Relaxed point defects in LuPd2Ge (Pnma)

Each is one defect in a periodic cell, named by the atoms that it adds and removes. Nearby atoms may have rearranged, and its site needn't be the most stable one. Unless it was free, the lattice is the bulk crystal's, which may come from another functional.

One interstitial H atom (Ge4HLu4Pd8), relaxed in r2SCAN with the lattice free:
17
Lattice="0.0015 0.0186 -5.4708 -0.0367 -7.1022 0.0242 -7.3078 -0.0371 0.0023" pbc="T T T"
Pd -5.036 -3.191 -4.988
Pd -5.064 -0.361 -4.981
Lu -7.157 -5.299 -4.686
Ge -2.872 -1.677 -4.706
Lu -3.499 -5.342 -3.543
Ge -6.517 -1.833 -3.511
Pd -1.458 -3.137 -3.233
Pd -1.364 -0.322 -3.239
Pd -6.056 -6.75 -2.262
Pd -6.059 -3.94 -2.249
Ge -0.964 -5.265 -1.972
Lu -3.947 -1.776 -1.98
Ge -4.546 -5.288 -0.814
Lu -0.334 -1.826 -0.792
H -6.513 -7.129 -0.484
Pd -2.431 -6.701 -0.513
Pd -2.38 -3.87 -0.47
